Relaxed structures from a DFT study of gaseous Nb(NtBu)(OH)2; name: (tert-butylimido)dihydroxoniobium

They can include metastable forms and fragments. An ion may have rearranged or come apart. Learned potentials proposed many of the starting structures.

The neutral form of Nb(NtBu)(OH)2 (4 C, 11 H, 1 N, 1 Nb and 2 O atoms, doublet), relaxed in ωB97X-D3(BJ):
19
pbc="F F F"
Nb 0.369 -2.416 0.481
C 1.192 1.483 0.426
C -0.009 0.696 -0.118
C -1.3 1.147 0.578
C -0.128 0.89 -1.636
N 0.202 -0.707 0.163
H 1.071 2.561 0.232
H 1.289 1.331 1.512
H 2.122 1.143 -0.054
H -2.157 0.562 0.211
H -1.498 2.214 0.386
H -1.22 0.997 1.666
H 0.791 0.549 -2.138
H -0.974 0.306 -2.031
H -0.289 1.951 -1.887
O -0.146 -3.013 2.229
H -0.524 -2.667 3.04
O 0.592 -3.547 -1.051
H 0.617 -3.481 -2.007

The cation of Nb(NtBu)(OH)2 (4 C, 11 H, 1 N, 1 Nb and 2 O atoms, charge +1, singlet), relaxed in ωB97X-D3(BJ):
19
pbc="F F F"
Nb 0.789 -2.329 0.703
C 1.255 1.605 0.287
C 0.088 0.664 -0.038
C -1.16 1.021 0.776
C -0.208 0.641 -1.541
N 0.501 -0.684 0.35
H 0.982 2.634 0.008
H 1.486 1.593 1.363
H 2.157 1.325 -0.278
H -1.982 0.321 0.562
H -1.499 2.033 0.51
H -0.945 1.004 1.855
H 0.687 0.356 -2.115
H -1.023 -0.063 -1.77
H -0.521 1.643 -1.872
O -0.601 -2.905 1.788
H -1.416 -2.559 2.174
O 0.775 -3.241 -0.912
H 0.635 -3.06 -1.851

The anion of Nb(NtBu)(OH)2 (4 C, 11 H, 1 N, 1 Nb and 2 O atoms, charge -1, singlet), relaxed in ωB97X-D3(BJ):
19
pbc="F F F"
Nb 0.22 -2.468 0.446
C 1.146 1.423 0.483
C -0.059 0.676 -0.115
C -1.359 1.206 0.517
C -0.101 0.91 -1.637
N 0.067 -0.725 0.153
H 1.092 2.51 0.289
H 1.185 1.255 1.571
H 2.079 1.025 0.053
H -2.219 0.649 0.114
H -1.501 2.285 0.32
H -1.336 1.043 1.607
H 0.824 0.523 -2.096
H -0.95 0.358 -2.072
H -0.203 1.982 -1.889
O 0.069 -3.106 2.296
H -0.076 -2.543 3.058
O 0.523 -3.644 -1.094
H 0.599 -3.359 -2.005
